Relaxed structures from a DFT study of the aqueous cleavage of the Si-O bond of Si(OH)2-O in the ring Si(OH)2O(SiH2O)3 (a cluster model of SiO2) by water; 3 further explicit waters

They can include metastable forms and fragments. Learned potentials proposed many of the starting structures.

The reactants' complex (16 H, 10 O and 4 Si atoms, singlet), relaxed in B3LYP-D4 in a continuum of water:
30
pbc="F F F"
O 1.076 -1.012 -0.735
Si 1.07 0.614 -0.935
O 2.559 1.258 -0.949
O 0.38 0.916 -2.374
Si -0.895 0.58 -3.35
O -2.232 0.324 -2.44
Si -3.277 0.876 -1.304
O -2.46 1.594 -0.085
Si -1.21 1.76 0.957
O 0.189 1.293 0.256
O -1.387 -1.764 0.397
O 2.299 -1.698 1.558
O -0.091 -1.722 2.818
O 3.839 0.582 1.318
H 1.578 -1.363 0.05
H 3.103 1.097 -0.129
H -0.627 -0.657 -4.108
H -1.095 1.744 -4.235
H -4.158 1.895 -1.91
H -4.042 -0.276 -0.794
H -1.449 0.931 2.154
H -1.102 3.19 1.306
H -1.763 -2.597 0.077
H -0.585 -1.615 -0.148
H 2.735 -2.557 1.668
H 1.479 -1.726 2.122
H -0.643 -1.759 1.997
H -0.307 -0.867 3.222
H 3.339 -0.237 1.545
H 3.674 1.194 2.052

The products' complex (16 H, 10 O and 4 Si atoms, singlet), relaxed in B3LYP-D4 in a continuum of water:
30
pbc="F F F"
O -0.941 1.145 0.413
Si -0.293 1.431 -1.068
O -1.325 1.07 -2.274
O 1.06 0.518 -1.21
Si 2.345 -0.173 -0.473
O 1.831 -1.102 0.78
Si 0.678 -2.202 1.173
O -0.05 -2.75 -0.182
Si -0.834 -2.75 -1.616
O -1.945 -1.534 -1.676
O 0.758 1.832 2.484
O -2.966 -0.669 0.666
O 0.072 3.006 -1.208
O 1.811 3.689 0.737
H -1.672 0.491 0.536
H -1.629 0.132 -2.267
H 3.244 0.858 0.08
H 3.023 -1.02 -1.473
H 1.337 -3.34 1.842
H -0.324 -1.56 2.045
H -1.49 -4.068 -1.752
H 0.114 -2.493 -2.718
H 1.333 1.074 2.671
H 0.093 1.493 1.842
H -3.862 -0.3 0.708
H -2.893 -1.266 1.429
H 0.73 3.353 -0.545
H -2.455 -1.326 -0.852
H 1.541 3.037 1.43
H 2.709 3.426 0.481

An intermediate (16 H, 10 O and 4 Si atoms, singlet), relaxed in B3LYP-D4 in a continuum of water:
30
pbc="F F F"
O -0.025 1.923 -0.261
Si -1.264 1.103 0.49
O -2.582 1.937 1.041
O -0.48 0.903 1.97
Si 0.914 0.975 2.791
O 1.777 -0.411 2.585
Si 1.804 -1.907 1.926
O 0.543 -2.114 0.904
Si -1.064 -1.967 0.619
O -1.437 -0.477 0.068
O 2.277 0.452 -0.752
O -1.202 0.059 -3.352
O -2.328 1.355 -1.339
O 0.992 -1.268 -2.452
H -0.197 2.256 -1.153
H -2.529 2.13 1.99
H 0.606 1.103 4.231
H 1.757 2.099 2.329
H 3.052 -2.077 1.158
H 1.707 -2.9 3.018
H -1.801 -2.235 1.875
H -1.424 -2.931 -0.437
H 1.52 1.042 -0.537
H 2.924 1.026 -1.19
H -1.802 -0.617 -3.701
H -0.404 -0.441 -3.034
H -1.917 0.877 -2.122
H -2.523 2.26 -1.627
H 1.509 -0.666 -1.86
H 1.595 -1.487 -3.178

An intermediate (16 H, 10 O and 4 Si atoms, singlet), relaxed in B3LYP-D4 in a continuum of water:
30
pbc="F F F"
O 1.056 1.212 -0.943
Si 1.113 1.285 0.766
O 2.001 2.362 1.705
O 2.505 0.176 0.716
Si 2.78 -1.355 1.137
O 1.832 -2.413 0.287
Si 0.361 -3.08 0.079
O -0.822 -1.934 0.254
Si -1.156 -0.746 1.373
O 0.168 0.159 1.597
O -1.982 -1.285 -2.229
O -0.182 2.474 0.66
O -1.039 1.11 -2.399
O -2.327 2.644 -0.849
H 1.734 0.613 -1.289
H 2.86 1.996 1.959
H 2.527 -1.596 2.579
H 4.179 -1.7 0.799
H 0.146 -4.135 1.092
H 0.255 -3.599 -1.296
H -2.291 0.015 0.817
H -1.498 -1.394 2.656
H -2.951 -1.302 -2.184
H -1.675 -1.602 -1.353
H -0.38 2.872 1.518
H -1.538 2.633 -0.223
H -1.433 0.167 -2.346
H -0.174 1.122 -1.84
H -2.404 3.557 -1.166
H -1.668 1.743 -1.875

A reactant or product on its own (10 H, 7 O and 4 Si atoms, singlet), relaxed in B3LYP-D4 in a continuum of water:
21
pbc="F F F"
O 0.594 -1.437 1.57
Si 0.963 -2.317 0.214
O -0.127 -2.06 -0.973
Si -1.053 -1.168 -1.983
O -1.899 -0.048 -1.143
Si -2.142 0.837 0.21
O -0.816 1.731 0.56
Si 0.807 1.832 0.586
O 1.292 3.385 0.707
O 1.454 1.132 1.907
O 1.275 1.103 -0.806
H -0.191 -1.66 2.096
H 2.297 -1.839 -0.188
H 0.938 -3.759 0.527
H -0.201 -0.494 -2.981
H -2.021 -2.079 -2.625
H -2.419 -0.069 1.344
H -3.26 1.763 -0.045
H 1.044 4.013 0.013
H 1.245 0.172 1.976
H 2.219 0.963 -0.968
